Relaxed crystal structures

KCr2F6 (C2/c), relaxed in r2SCAN+U:
{"group": "I2/a", "cell": {"a": 6.954, "b": 10.748, "c": 7.458, "beta": 93.27}, "sites": [["K", "4e", 0.25, 0.6641, 0], ["Cr", "4a", 0, 0, 0], ["Cr", "4d", 0.25, 0.25, 0.25], ["F", "4e", 0.25, 0.9135, 0], ["F", "4e", 0.25, 0.2946, 0], ["F", "8f", 0.0965, 0.1037, 0.2061], ["F", "8f", 0.0192, 0.1595, 0.7709]]}

LiCrF4 (I41md), relaxed in r2SCAN+U:
{"group": "I4_1md", "cell": {"a": 6.449, "c": 6.012}, "sites": [["Li", "4a", 0, 0, 0.51], ["Cr", "4a", 0, 0, -0.0144], ["F", "8b", 0, 0.1992, 0.2345], ["F", "8b", 0, 0.1984, 0.7615]]}

KCr2F6 (I212121), relaxed in r2SCAN+U:
{"group": "I2_12_12_1", "cell": {"a": 8.403, "b": 8.436, "c": 8.786}, "sites": [["K", "4a", 0.6179, 0, 0.25], ["Cr", "8d", 0.123, 0.1229, 0.1308], ["F", "8d", 0.1224, 0.1055, 0.3573], ["F", "8d", 0.3632, 0.1236, 0.0975], ["F", "8d", 0.1206, 0.3544, 0.1314]]}

KCr2F6 (Fdd2), relaxed in r2SCAN+U:
{"group": "Fdd2", "cell": {"a": 7.695, "b": 8.134, "c": 18.229}, "sites": [["K", "8a", 0, 0, 0.497], ["Cr", "8a", 0, 0, 0.0844], ["Cr", "8a", 0, 0, 0.9172], ["F", "16b", 0.1614, 0.024, -0.0009], ["F", "16b", 0.0677, 0.2801, 0.0999], ["F", "16b", 0.1864, 0.0196, 0.1618]]}
